Relaxed structures from a DFT study of interstitial H in amorphous In-Ga oxide (In:Ga = 1:2)

They can include metastable forms and reference structures, such as a clean host or a free molecule. Learned potentials proposed many of the starting structures, and made any amorphous part.

A periodic cell (Ga48HIn24O108, charge -1), relaxed in r2SCAN:
181
Lattice="13.0356 0 0 0 13.0356 0 0 0 13.0356" pbc="T T T"
Ga 10.845 0.425 0.087
O 3.815 2.757 0.14
O 1.156 6.397 0.147
O 6.481 4.611 0.167
O 11.383 2.156 0.419
O 6.18 8.524 0.395
O 4.369 10.733 0.407
Ga 12.983 3.1 0.535
O 3.922 5.606 0.679
O 8.816 8.227 0.676
Ga 9.929 9.793 0.779
O 3.278 8.354 0.861
In 2.777 1.047 0.951
Ga 4.843 4.046 0.951
Ga 7.978 4.089 1.171
In 2.391 10.345 1.212
In 5.635 12.145 1.291
O 7.32 2.343 1.406
O 0.501 9.355 1.404
In 10.347 6.839 1.542
O 10.903 12.573 1.696
O 0.927 3.945 1.825
O 1.499 12.47 1.751
Ga 0.94 5.83 1.868
O 9.114 5.21 2.048
In 7.349 9.186 2.026
O 10.921 8.791 2.089
O 8.924 10.647 2.067
In 4.184 7.03 2.183
O 4.337 0.334 2.315
O 12.241 6.142 2.34
O 7.563 13.003 2.518
Ga 9.324 12.336 2.695
O 4.784 3.701 2.763
O 6.097 10.739 2.784
In 12.743 12.812 2.8
O 2.227 1.78 2.939
Ga 12.483 9.222 2.921
O 5.936 6.131 3.035
O 2.33 6.28 2.986
O 12.451 1.809 3.06
Ga 7.721 1.832 3.18
O 2.963 10.624 3.224
Ga 0.889 2.996 3.443
O 9.543 1.57 3.548
O 7.527 3.747 3.488
O 4.906 8.376 3.599
In 2.758 12.649 3.589
O 12.506 10.924 3.687
Ga 4.595 10.113 3.768
O 7.786 8.329 3.866
Ga 8.806 5.122 3.968
O 9.994 6.7 3.999
Ga 5.918 4.573 4.09
In 3.849 2.457 4.161
Ga 11.073 2.541 4.156
O 12.905 8.114 4.329
O 12.543 3.911 4.43
In 12.022 6.148 4.427
In 6.876 12.022 4.391
Ga 6.272 7.364 4.452
O 9.302 12.175 4.546
O 2.18 3.765 4.747
Ga 2.636 5.6 4.683
O 7.115 1.023 4.848
O 0.935 12.837 4.783
O 9.983 3.985 4.877
Ga 9.338 8.221 4.872
O 3.479 0.681 5.239
O 7.352 5.803 5.187
O 5.087 11.098 5.23
O 4.279 6.039 5.274
Ga 0.303 11.175 5.327
O 5.32 3.33 5.377
O 10.441 9.603 5.429
Ga 9.183 0.83 5.537
O 1.099 6.141 5.568
O 11.027 1.338 5.656
O 1.548 9.905 5.728
O 7.574 10.523 5.69
Ga 1.013 8.047 5.869
Ga 9.311 10.979 6.113
O 5.925 8.17 6.183
Ga 1.887 0.779 6.292
In 0.373 4.211 6.337
O 11.594 5.608 6.415
O 0.566 2.028 6.619
In 6.454 2.138 6.628
O 8.548 2.316 6.583
O 9.038 7.523 6.595
O 2.86 8.059 6.615
Ga 6.019 10.021 6.601
Ga 9.748 3.685 6.726
O 12.292 11.242 6.832
Ga 4.467 7.132 6.872
O 9.149 12.623 7.027
Ga 7.538 6.293 7.072
Ga 11.951 1.462 7.233
O 12.685 8.246 7.201
Ga 11.438 9.623 7.244
Ga 2.732 9.867 7.188
O 2.038 12.165 7.248
Ga 10.379 6.472 7.422
O 6.082 0.242 7.474
O 5.736 5.811 7.524
O 3.138 1.578 7.58
O 8.999 5.123 7.63
O 4.443 10.541 7.644
In 4.088 12.728 7.74
O 11.236 3.141 7.76
O 9.715 10.016 7.863
O 0.744 4.596 8.254
O 7.008 10.271 8.303
O 6.171 3.09 8.539
In 0.475 11.518 8.631
In 7.772 12.605 8.575
O 12.075 0.42 8.747
O 3.321 4.416 8.656
O 7.53 7.373 8.686
O 4.555 7.978 8.743
Ga 8.39 9.013 8.665
Ga 5.145 4.598 8.778
O 1.908 9.775 8.85
Ga 2.741 2.634 8.953
O 10.894 7.187 9.015
O 1.896 7.169 9.302
In 12.965 7.918 9.324
O 12.094 9.995 9.253
O 8.538 1.5 9.396
In 12.226 3.973 9.507
Ga 1.848 5.37 9.554
In 5.412 10.542 9.726
Ga 5.974 7.334 9.765
O 4.123 12.328 9.8
Ga 7.459 2.933 9.937
Ga 3.074 8.481 9.857
In 10.36 0.727 10.028
O 1.181 2.703 10.005
H 9.467 4.345 10.038
O 9.3 11.937 10.153
O 1.351 12.476 10.224
O 5.612 5.586 10.315
O 12.98 5.752 10.34
O 6.685 12.164 10.349
O 3.782 2.271 10.447
O 9.12 8.843 10.425
O 10.255 4.709 10.485
In 10.562 10.363 10.599
O 11.451 2.423 10.725
In 9.812 6.828 10.778
O 6.261 8.858 10.819
In 0.269 1.04 10.903
O 3.74 9.999 10.918
In 5.055 0.663 11.137
Ga 2.701 11.627 11.207
O 2.481 4.871 11.288
O 6.568 2.091 11.373
Ga 7.065 4.959 11.394
O 3.761 7.574 11.426
O 13.016 8.175 11.44
O 7.882 6.647 11.545
O 11.692 12.889 11.591
Ga 2.684 3.076 11.704
Ga 7.985 12.01 11.709
Ga 10.65 3.472 12.136
Ga 12.678 6.317 12.083
Ga 7.626 8.551 12.139
O 1.484 10.662 12.337
O 3.404 13.02 12.288
O 9.111 0.468 12.399
Ga 2.873 6.344 12.42
O 8.367 10.392 12.449
O 10.928 6.775 12.536
O 1.234 2.066 12.647
O 12.182 4.439 12.599
Ga 4.518 9.015 12.603
Ga 0.024 9.559 12.642
O 11.261 10.17 12.56
O 8.907 3.373 12.672
Ga 7.674 1.626 12.792
O 6.608 12.979 12.76

A periodic cell (Ga48HIn24O108, charge -1), relaxed in HSE06:
181
Lattice="13.0356 0 0 0 13.0356 0 0 0 13.0356" pbc="T T T"
Ga 10.847 0.437 0.101
O 3.782 2.775 0.134
O 1.159 6.38 0.148
O 6.481 4.59 0.156
O 11.384 2.166 0.428
O 6.181 8.59 0.365
O 4.317 10.752 0.397
Ga 12.986 3.098 0.521
O 3.934 5.622 0.685
O 8.806 8.223 0.669
Ga 9.93 9.775 0.755
In 2.77 1.056 0.944
Ga 4.832 4.047 0.94
O 3.282 8.381 0.922
Ga 7.99 4.081 1.151
In 2.368 10.353 1.239
In 5.598 12.133 1.272
O 7.358 2.335 1.411
O 0.487 9.365 1.409
In 10.344 6.835 1.538
O 10.906 12.593 1.712
O 0.891 3.94 1.835
O 1.487 12.486 1.761
Ga 0.923 5.819 1.868
O 9.1 5.219 2.04
In 7.355 9.191 2.013
O 8.928 10.641 2.035
O 10.921 8.783 2.073
In 4.146 7.023 2.215
O 4.319 0.326 2.284
O 12.233 6.149 2.348
O 7.584 13 2.53
O 4.799 3.677 2.747
Ga 9.329 12.311 2.695
O 6.1 10.746 2.756
In 12.743 12.809 2.816
O 2.228 1.798 2.927
Ga 12.471 9.222 2.926
O 2.31 6.259 2.993
O 12.449 1.793 3.107
O 5.897 6.126 3.05
Ga 7.738 1.824 3.188
O 2.978 10.658 3.227
Ga 0.876 2.992 3.45
O 7.539 3.741 3.49
O 9.546 1.58 3.592
O 4.913 8.385 3.584
In 2.756 12.677 3.579
O 12.515 10.922 3.694
O 7.786 8.322 3.844
Ga 4.604 10.121 3.752
Ga 8.811 5.119 3.965
O 9.996 6.695 3.991
Ga 5.931 4.554 4.066
In 3.829 2.487 4.161
Ga 11.075 2.54 4.189
O 12.904 8.11 4.331
O 12.539 3.916 4.444
In 12.017 6.153 4.428
Ga 6.269 7.367 4.441
In 6.883 12.021 4.375
O 9.314 12.168 4.543
O 2.169 3.768 4.742
Ga 2.615 5.599 4.697
O 7.117 1.01 4.849
O 0.945 12.83 4.787
O 9.981 3.992 4.895
Ga 9.334 8.213 4.862
O 3.461 0.713 5.219
O 7.354 5.81 5.171
O 5.106 11.103 5.208
O 4.248 6.044 5.285
Ga 0.316 11.174 5.333
O 5.327 3.324 5.358
O 10.429 9.598 5.427
Ga 9.177 0.825 5.535
O 1.087 6.14 5.583
O 11.014 1.351 5.694
O 1.549 9.901 5.741
O 7.57 10.52 5.665
Ga 1.002 8.048 5.881
Ga 9.296 10.972 6.106
O 5.907 8.18 6.164
Ga 1.889 0.783 6.295
In 0.348 4.223 6.351
O 11.608 5.63 6.416
O 0.566 2.033 6.615
In 6.445 2.135 6.619
O 8.531 2.306 6.586
O 9.05 7.505 6.575
O 2.845 8.051 6.626
Ga 6.018 10.029 6.585
Ga 9.728 3.668 6.733
O 12.312 11.235 6.843
Ga 4.461 7.136 6.858
O 9.113 12.611 7.017
Ga 7.546 6.29 7.053
Ga 11.961 1.48 7.249
O 12.682 8.259 7.214
Ga 11.434 9.631 7.239
Ga 2.739 9.851 7.194
O 2.039 12.178 7.261
Ga 10.374 6.464 7.421
O 6.066 0.268 7.504
O 5.742 5.828 7.519
O 3.143 1.567 7.587
O 8.997 5.121 7.619
O 4.44 10.55 7.629
O 11.232 3.16 7.763
O 9.711 10.008 7.847
In 4.082 12.726 7.767
O 0.75 4.53 8.277
O 6.998 10.274 8.284
O 6.188 3.108 8.526
In 0.493 11.496 8.635
In 7.773 12.64 8.58
O 3.335 4.419 8.659
O 7.538 7.385 8.651
O 4.54 7.97 8.742
Ga 8.38 9.029 8.665
O 12.078 0.441 8.759
Ga 5.159 4.611 8.77
O 1.917 9.77 8.852
Ga 2.786 2.636 8.956
O 10.906 7.152 9.02
O 1.88 7.165 9.321
In 12.957 7.923 9.33
O 12.091 9.997 9.261
O 8.56 1.507 9.408
In 12.194 3.995 9.509
Ga 1.843 5.361 9.552
Ga 5.989 7.342 9.721
In 5.424 10.541 9.722
O 4.142 12.32 9.812
Ga 7.45 2.923 9.945
Ga 3.075 8.472 9.865
In 10.376 0.735 10.04
O 1.26 2.676 10.057
H 9.444 4.358 10.07
O 9.324 11.95 10.153
O 1.343 12.446 10.24
O 5.623 5.609 10.299
O 12.979 5.739 10.342
O 6.706 12.153 10.342
O 3.839 2.281 10.441
O 9.146 8.837 10.397
O 10.241 4.713 10.495
In 10.557 10.362 10.595
O 11.47 2.439 10.722
In 9.822 6.834 10.784
O 6.297 8.856 10.765
In 0.282 1.031 10.895
O 3.757 9.997 10.911
In 5.059 0.656 11.137
Ga 2.709 11.616 11.227
O 2.486 4.86 11.277
O 6.587 2.049 11.373
Ga 7.063 4.972 11.386
O 13.011 8.169 11.442
O 7.895 6.654 11.536
O 3.723 7.596 11.464
O 11.698 12.926 11.604
Ga 2.672 3.05 11.669
Ga 7.998 12.005 11.704
Ga 10.657 3.471 12.14
Ga 12.681 6.313 12.081
Ga 7.618 8.557 12.122
O 3.4 0.004 12.276
O 9.113 0.453 12.416
Ga 2.872 6.31 12.414
O 8.4 10.379 12.412
O 1.494 10.646 12.352
O 10.932 6.772 12.537
O 11.267 10.167 12.545
O 12.181 4.441 12.601
Ga 4.48 9.024 12.633
Ga 0.027 9.554 12.641
O 1.223 2.051 12.653
O 8.92 3.363 12.668
Ga 7.677 1.602 12.803
O 6.612 12.948 12.768

A periodic cell (Ga48In24O108), relaxed in r2SCAN:
180
Lattice="13.0356 0 0 0 13.0356 0 0 0 13.0356" pbc="T T T"
Ga 10.712 0.607 0.043
O 0.782 1.737 0.065
O 3.732 2.787 0.167
O 1.165 6.446 0.161
O 10.915 2.417 0.331
O 4.448 10.867 0.288
O 6.24 8.584 0.436
O 6.355 4.574 0.469
O 8.863 8.263 0.648
Ga 12.718 3.052 0.733
O 3.842 5.656 0.761
O 3.368 8.438 0.842
Ga 10.007 9.782 0.799
In 2.631 1.061 0.934
Ga 4.676 4.082 1.104
In 2.437 10.374 1.201
O 7.927 2.451 1.33
In 5.675 12.266 1.258
In 10.409 6.821 1.439
O 0.564 9.296 1.414
Ga 7.945 4.308 1.457
O 10.867 12.706 1.634
O 0.898 3.972 1.844
O 1.508 12.409 1.781
Ga 0.94 5.836 1.877
O 10.962 8.745 2.095
In 7.4 9.201 2.062
O 8.981 10.648 2.058
O 4.269 0.367 2.238
In 4.174 7.103 2.228
O 7.556 0.027 2.346
O 9.085 5.469 2.285
O 12.235 6.136 2.394
Ga 9.303 12.375 2.6
In 12.736 12.84 2.731
O 12.41 1.909 2.83
O 6.131 10.807 2.766
O 4.724 3.692 2.872
Ga 12.533 9.176 2.922
O 2.21 1.769 3.018
O 2.322 6.322 3.03
Ga 7.761 1.862 3.126
O 5.916 6.141 3.07
O 3.022 10.627 3.208
Ga 0.925 3.035 3.45
O 7.495 3.791 3.431
O 9.545 1.553 3.599
O 4.965 8.421 3.626
O 12.516 10.92 3.623
In 2.768 12.651 3.567
Ga 4.649 10.159 3.776
O 7.827 8.304 3.894
Ga 11.116 2.558 4.104
Ga 8.844 5.216 4.119
Ga 5.883 4.607 4.164
In 3.845 2.428 4.259
O 10.081 6.686 4.345
O 12.973 8.089 4.347
In 6.917 12.024 4.383
O 12.593 3.851 4.501
In 12.092 6.121 4.504
Ga 6.286 7.366 4.481
O 9.215 12.16 4.459
O 6.959 1.045 4.675
Ga 2.682 5.61 4.709
O 2.218 3.783 4.797
O 0.954 12.813 4.766
O 10.008 3.958 4.855
Ga 9.338 8.233 4.968
O 7.358 5.796 5.238
O 3.536 0.605 5.27
O 4.339 6.028 5.297
Ga 0.345 11.12 5.253
O 5.142 11.097 5.269
O 5.327 3.339 5.446
O 10.485 9.602 5.419
Ga 9.336 0.789 5.468
O 11.168 1.263 5.526
O 1.154 6.109 5.655
O 1.611 9.868 5.699
O 7.615 10.503 5.707
Ga 1.073 8.029 5.892
Ga 9.368 10.954 6.068
O 5.986 8.119 6.239
Ga 1.929 0.699 6.301
In 0.482 4.162 6.424
In 6.526 2.066 6.512
O 8.611 2.226 6.492
O 11.682 5.513 6.525
O 0.652 1.978 6.585
Ga 6.072 9.972 6.611
Ga 9.783 3.637 6.686
O 9.023 7.583 6.74
O 2.933 8.036 6.654
O 12.361 11.168 6.771
Ga 4.524 7.082 6.968
O 9.267 12.588 6.952
Ga 12.027 1.406 7.14
Ga 7.531 6.26 7.138
O 12.703 8.188 7.19
Ga 11.485 9.597 7.242
Ga 2.764 9.857 7.193
O 2.128 12.082 7.232
Ga 10.404 6.433 7.416
O 6.206 0.213 7.471
O 3.223 1.5 7.608
O 9.02 5.081 7.56
O 5.764 5.725 7.57
In 4.202 12.652 7.617
O 11.223 3.027 7.703
O 4.514 10.462 7.664
O 9.763 10.008 7.866
O 7.086 10.252 8.338
O 6.479 3.164 8.414
O 0.838 4.172 8.435
O 12.127 0.261 8.547
In 7.893 12.409 8.497
Ga 8.47 8.906 8.603
In 0.488 11.508 8.579
O 3.433 4.373 8.688
O 7.557 7.297 8.771
O 4.667 7.837 8.846
O 1.94 9.713 8.848
Ga 5.261 4.521 8.877
Ga 2.959 2.579 8.98
O 10.916 7.094 9.038
O 12.142 9.938 9.215
O 8.735 1.285 9.29
O 1.937 7.086 9.268
In 13.015 7.887 9.311
In 11.983 4.05 9.463
Ga 7.668 2.638 9.633
Ga 1.839 5.287 9.583
In 5.445 10.524 9.738
O 4.152 12.287 9.712
Ga 3.135 8.402 9.838
In 10.63 0.689 9.946
Ga 6.095 7.227 9.982
O 9.459 11.884 10.08
O 1.264 12.426 10.227
O 4.407 2.476 10.34
O 13.021 5.69 10.322
O 1.799 2.484 10.433
O 10.129 4.543 10.449
O 5.919 5.354 10.413
O 9.132 8.78 10.422
O 6.752 12.242 10.394
O 11.789 2.338 10.607
In 10.628 10.223 10.58
In 9.709 6.658 10.722
O 6.244 8.908 10.895
O 3.727 9.988 10.889
In 4.915 0.583 11.095
In 0.414 1.036 11.159
Ga 2.622 11.563 11.167
O 2.639 4.968 11.275
O 7.298 2.965 11.361
O 3.874 7.562 11.44
O 0.062 8.144 11.417
O 7.73 6.743 11.505
Ga 8.207 11.998 11.521
Ga 3.115 3.222 11.552
O 11.645 12.935 11.675
Ga 7.164 4.955 11.856
O 3.151 0.088 12.142
Ga 12.707 6.3 12.059
Ga 10.488 3.899 12.19
Ga 7.683 8.632 12.153
O 8.944 0.496 12.355
O 10.938 6.799 12.435
O 8.39 10.466 12.442
O 1.492 10.632 12.358
Ga 2.882 6.434 12.456
Ga 4.617 9.081 12.568
O 11.312 10.115 12.552
O 6.188 0.556 12.732
O 12.175 4.506 12.724
Ga 0.068 9.492 12.661
Ga 7.593 1.727 12.765
O 8.858 4.561 12.799
